Relaxed structures: I41/amd YPO4(100) on Pnma SrGd2O4(100)

2 cells of YPO4(100) on 2 of SrGd2O4(100), with [010] along [010]; the film is strained by +0.6% and −0.5% in the plane and +0.3% along its normal. The learned potential PET-MAD placed the film on the substrate, for up to three pairs of terminations. DFT then relaxed up to 6 Å on each side of the interface, with the rest of the substrate held and the rest of the film rigid, and the same atoms of each slab alone.

The interface (32 Gd, 160 O, 24 P, 16 Sr and 24 Y atoms), relaxed in r2SCAN+rVV10:
256
Lattice="6.9009 0 0 0 11.9805 0 0 0 53.76" pbc="T T F"
Sr 0.867 7.939 6.592
Sr 4.317 7.939 6.592
O 2.589 9.642 6.826
O 6.04 9.642 6.826
O 2.587 6.229 7.505
O 6.037 6.229 7.505
Gd 0.861 10.694 8.036
Gd 4.311 10.694 8.036
O 0.863 0.871 8.216
O 4.314 0.871 8.216
Gd 0.864 4.712 8.236
Gd 4.314 4.712 8.236
O 2.589 3.558 8.826
O 6.04 3.558 8.826
O 0.864 8.555 9.018
O 4.314 8.555 9.018
Gd 2.588 1.353 9.478
Gd 6.039 1.353 9.478
Gd 2.589 7.381 9.643
Gd 6.04 7.381 9.643
O 2.588 11.008 9.581
O 6.039 11.008 9.581
O 0.861 5.789 10.101
O 4.311 5.789 10.101
O 0.863 2.147 10.995
O 4.314 2.147 10.995
Sr 0.864 10.271 11.333
Sr 4.314 10.271 11.333
Sr 2.587 4.106 11.381
Sr 6.038 4.106 11.381
O 2.587 8.071 11.724
O 6.038 8.071 11.724
O 2.588 11.764 12.533
O 6.038 11.764 12.533
Gd 0.863 7.316 13.011
Gd 4.313 7.316 13.011
Gd 0.863 1.348 13.096
Gd 4.313 1.348 13.096
O 0.863 5.039 13.116
O 4.313 5.039 13.116
O 2.588 2.597 13.736
O 6.038 2.597 13.736
O 0.863 9.384 13.951
O 4.313 9.384 13.951
O 2.588 6.941 14.572
O 6.038 6.941 14.572
Gd 2.588 10.633 14.591
Gd 6.038 10.633 14.591
Gd 2.588 4.664 14.676
Gd 6.038 4.664 14.676
O 0.863 0.216 15.155
O 4.313 0.216 15.155
O 0.863 3.839 15.998
O 4.313 3.839 15.998
Sr 2.588 1.79 16.357
Sr 6.038 1.79 16.357
Sr 0.863 7.78 16.358
Sr 4.313 7.78 16.358
O 2.588 9.829 16.717
O 6.038 9.829 16.717
O 2.588 6.207 17.56
O 6.038 6.207 17.56
Gd 0.863 10.654 18.039
Gd 4.313 10.654 18.039
O 0.863 0.951 18.143
O 4.313 0.951 18.143
Gd 0.863 4.642 18.123
Gd 4.313 4.642 18.123
O 2.588 3.394 18.764
O 6.038 3.394 18.764
O 0.863 8.587 18.978
O 4.313 8.587 18.978
Gd 2.588 7.338 19.619
Gd 6.038 7.338 19.619
O 2.588 11.03 19.599
O 6.038 11.03 19.599
Gd 2.588 1.326 19.703
Gd 6.038 1.326 19.703
O 0.863 5.774 20.182
O 4.313 5.774 20.182
O 0.863 2.194 21.015
O 4.313 2.196 21.006
Sr 0.863 10.106 21.306
Sr 4.314 10.093 21.303
Sr 2.591 4.275 21.422
Sr 6.038 4.275 21.421
O 2.592 8.166 21.71
O 6.036 8.166 21.71
O 2.583 11.815 22.556
O 6.047 11.815 22.557
Gd 0.865 1.433 23.099
Gd 4.315 1.405 23.073
Gd 0.864 7.329 23.182
Gd 4.315 7.334 23.206
O 0.865 4.962 23.261
O 4.315 4.973 23.285
O 0.864 9.521 23.797
O 4.315 9.528 23.796
O 2.608 2.601 23.869
O 6.022 2.601 23.869
Gd 2.587 10.67 24.431
Gd 6.043 10.67 24.432
O 2.579 6.902 24.506
O 6.05 6.902 24.506
Gd 2.586 4.779 24.849
Gd 6.045 4.779 24.849
O 0.865 0.195 25.105
O 4.315 0.178 25.094
Sr 2.618 1.791 26.159
Sr 6.017 1.791 26.159
O 0.866 3.754 26.402
O 4.316 4.1 26.368
O 4.318 7.011 27.498
O 0.868 7.445 27.635
O 0.868 1.321 27.749
O 4.318 0.917 27.776
Y 4.318 4.956 28.449
Y 0.868 3.477 28.71
O 2.076 5.453 28.732
O 6.561 5.454 28.732
P 4.318 7.919 28.699
O 3.13 8.946 28.705
O 5.507 8.946 28.703
O 3.096 2.844 28.82
O 5.541 2.845 28.819
P 0.868 6.425 28.752
O 2.07 11.359 28.813
O 6.566 11.358 28.813
P 0.868 0.347 28.921
Y 0.868 9.283 28.924
P 4.319 1.925 28.951
Y 4.318 10.907 29.004
O 4.32 7.019 29.949
O 0.867 1.259 30.134
O 0.867 7.298 30.052
O 4.32 0.994 30.165
O 4.319 4.335 31.042
O 0.87 3.937 31.056
O 0.87 9.92 31.086
O 4.32 10.344 31.102
Y 4.321 6.362 32.198
Y 0.87 1.913 32.295
O 3.112 2.437 32.297
O 5.528 2.44 32.298
P 4.319 3.405 32.266
P 0.871 4.883 32.269
O 2.077 5.845 32.282
O 6.564 5.842 32.285
Y 0.87 7.86 32.3
O 3.11 8.421 32.275
O 5.53 8.424 32.277
P 4.319 9.365 32.302
P 0.871 10.885 32.296
O 2.083 11.829 32.294
O 6.558 11.826 32.296
Y 4.321 0.417 32.355
O 0.875 3.934 33.49
O 4.316 4.346 33.49
O 0.875 9.924 33.49
O 4.316 10.336 33.49
O 4.327 0.938 34.522
O 0.863 1.35 34.522
O 4.327 6.928 34.522
O 0.863 7.34 34.522
P 0.871 0.395 35.727
P 4.32 1.894 35.727
O 3.111 2.845 35.727
O 5.525 2.85 35.727
Y 0.869 3.39 35.727
Y 4.321 4.888 35.727
O 2.08 5.434 35.727
O 6.567 5.428 35.727
P 0.871 6.385 35.727
P 4.32 7.884 35.727
O 3.111 8.836 35.727
O 5.525 8.84 35.727
Y 0.869 9.38 35.727
Y 4.321 10.878 35.727
O 2.08 11.425 35.727
O 6.567 11.418 35.727
O 4.326 0.939 36.932
O 0.865 1.351 36.931
O 4.326 6.929 36.932
O 0.865 7.341 36.931
O 0.876 3.933 37.964
O 4.314 4.345 37.964
O 0.876 9.923 37.964
O 4.314 10.335 37.964
Y 4.32 0.395 39.169
Y 0.87 1.893 39.169
O 3.117 2.433 39.169
O 5.53 2.439 39.169
P 4.321 3.39 39.169
P 0.87 4.889 39.168
O 2.074 5.845 39.168
O 6.562 5.841 39.168
Y 4.32 6.385 39.169
Y 0.87 7.883 39.169
O 3.117 8.423 39.169
O 5.53 8.429 39.169
P 4.321 9.38 39.169
P 0.87 10.88 39.168
O 2.074 11.835 39.168
O 6.562 11.831 39.168
O 0.875 3.934 40.374
O 4.316 4.346 40.373
O 0.875 9.924 40.374
O 4.316 10.336 40.373
O 4.327 0.938 41.406
O 0.863 1.35 41.405
O 4.327 6.928 41.406
O 0.863 7.34 41.405
P 0.869 0.403 42.614
P 4.322 1.885 42.615
O 3.111 2.834 42.61
O 5.529 2.839 42.613
Y 0.87 3.408 42.618
Y 4.319 4.871 42.618
O 2.079 5.443 42.611
O 6.562 5.441 42.614
P 0.869 6.393 42.614
P 4.322 7.876 42.615
O 3.111 8.825 42.61
O 5.529 8.829 42.613
Y 0.87 9.398 42.618
Y 4.319 10.861 42.618
O 2.079 11.434 42.611
O 6.562 11.431 42.614
O 4.319 0.92 43.818
O 0.87 1.369 43.816
O 4.319 6.91 43.818
O 0.87 7.36 43.816
O 0.872 4.016 44.836
O 4.318 4.258 44.836
O 0.872 10.007 44.836
O 4.318 10.248 44.836
Y 4.321 0.301 46.003
Y 0.871 1.983 46.005
Y 4.321 6.291 46.003
Y 0.871 7.973 46.005
O 3.131 2.368 46.138
O 5.512 2.37 46.135
P 4.321 3.369 46.125
P 0.871 4.907 46.124
O 2.062 5.907 46.138
O 6.581 5.907 46.135
O 3.131 8.358 46.138
O 5.512 8.36 46.135
P 4.321 9.359 46.125
P 0.871 10.898 46.124
O 2.062 11.898 46.138
O 6.581 11.897 46.135
O 0.87 3.9 47.247
O 4.322 4.378 47.248
O 0.87 9.89 47.247
O 4.322 10.368 47.248

The strained slab of I41/amd YPO4(100) alone (96 O, 24 P and 24 Y atoms), relaxed in r2SCAN+rVV10:
144
Lattice="6.9009 0 0 0 11.9805 0 0 0 33.6" pbc="T T F"
O 4.327 0.911 7.002
O 0.876 1.393 7.002
O 4.327 6.901 7.002
O 0.876 7.384 7.002
P 0.876 0.384 8.124
P 4.327 1.92 8.124
O 3.136 2.922 8.109
O 5.517 2.922 8.108
O 2.067 5.372 8.109
O 6.587 5.372 8.107
P 0.876 6.374 8.124
P 4.327 7.911 8.124
O 3.136 8.912 8.109
O 5.517 8.912 8.108
O 2.067 11.363 8.109
O 6.587 11.362 8.107
Y 0.876 3.308 8.24
Y 4.327 4.986 8.24
Y 0.876 9.298 8.24
Y 4.327 10.977 8.24
O 4.328 1.033 9.414
O 0.875 1.271 9.414
O 4.328 7.023 9.414
O 0.875 7.262 9.414
O 0.876 3.922 10.43
O 4.326 4.373 10.429
O 0.876 9.912 10.43
O 4.326 10.363 10.429
Y 4.327 0.42 11.634
Y 0.875 1.885 11.634
O 3.116 2.451 11.633
O 5.536 2.454 11.635
P 4.325 3.405 11.633
P 0.877 4.89 11.633
O 2.086 5.844 11.632
O 6.567 5.841 11.634
Y 4.327 6.41 11.634
Y 0.875 7.875 11.634
O 3.116 8.442 11.633
O 5.536 8.444 11.635
P 4.325 9.396 11.633
P 0.877 10.88 11.633
O 2.086 11.834 11.632
O 6.567 11.831 11.634
O 0.881 3.942 12.842
O 4.321 4.354 12.842
O 0.881 9.932 12.842
O 4.321 10.344 12.842
O 4.332 0.945 13.874
O 0.869 1.358 13.874
O 4.332 6.936 13.874
O 0.869 7.348 13.874
P 0.876 0.403 15.079
P 4.325 1.902 15.079
O 3.116 2.853 15.079
O 5.53 2.858 15.079
Y 0.875 3.398 15.079
Y 4.326 4.896 15.079
O 2.085 5.442 15.079
O 6.573 5.436 15.08
P 0.876 6.393 15.079
P 4.325 7.892 15.079
O 3.116 8.844 15.079
O 5.53 8.848 15.079
Y 0.875 9.388 15.079
Y 4.326 10.886 15.079
O 2.085 11.432 15.079
O 6.573 11.426 15.08
O 4.331 0.947 16.284
O 0.871 1.359 16.284
O 4.331 6.937 16.284
O 0.871 7.349 16.284
O 0.882 3.941 17.316
O 4.319 4.353 17.316
O 0.882 9.931 17.316
O 4.319 10.343 17.316
Y 4.325 0.403 18.521
Y 0.876 1.901 18.521
O 3.122 2.441 18.521
O 5.536 2.447 18.521
P 4.327 3.398 18.521
P 0.875 4.897 18.52
O 6.567 5.848 18.521
O 2.08 5.853 18.521
Y 4.325 6.393 18.521
Y 0.876 7.891 18.521
O 3.122 8.431 18.521
O 5.536 8.437 18.521
P 4.327 9.388 18.521
P 0.875 10.887 18.52
O 2.08 11.843 18.521
O 6.567 11.839 18.521
O 0.881 3.942 19.726
O 4.321 4.354 19.726
O 0.881 9.932 19.726
O 4.321 10.344 19.726
O 4.332 0.945 20.758
O 0.869 1.358 20.758
O 4.332 6.936 20.758
O 0.869 7.348 20.758
P 0.875 0.411 21.967
P 4.327 1.893 21.967
O 3.117 2.842 21.962
O 5.534 2.847 21.965
Y 0.875 3.415 21.971
Y 4.324 4.879 21.97
O 6.567 5.449 21.967
O 2.084 5.451 21.963
P 0.875 6.401 21.967
P 4.327 7.883 21.967
O 3.117 8.832 21.962
O 5.534 8.837 21.965
Y 0.875 9.406 21.971
Y 4.324 10.869 21.97
O 2.084 11.441 21.963
O 6.567 11.439 21.967
O 4.324 0.928 23.17
O 0.876 1.377 23.169
O 4.324 6.918 23.17
O 0.876 7.367 23.169
O 0.878 4.024 24.188
O 4.324 4.266 24.188
O 0.878 10.014 24.188
O 4.324 10.256 24.188
Y 4.326 0.309 25.355
Y 0.876 1.991 25.357
Y 4.326 6.299 25.355
Y 0.876 7.981 25.357
O 3.137 2.376 25.49
O 5.517 2.378 25.487
P 4.326 3.377 25.477
P 0.876 4.915 25.477
O 2.067 5.915 25.49
O 6.587 5.915 25.487
O 3.137 8.366 25.49
O 5.517 8.368 25.487
P 4.326 9.367 25.477
P 0.876 10.906 25.477
O 2.067 11.906 25.49
O 6.587 11.905 25.487
O 0.876 3.908 26.599
O 4.328 4.386 26.6
O 0.876 9.898 26.599
O 4.328 10.376 26.6
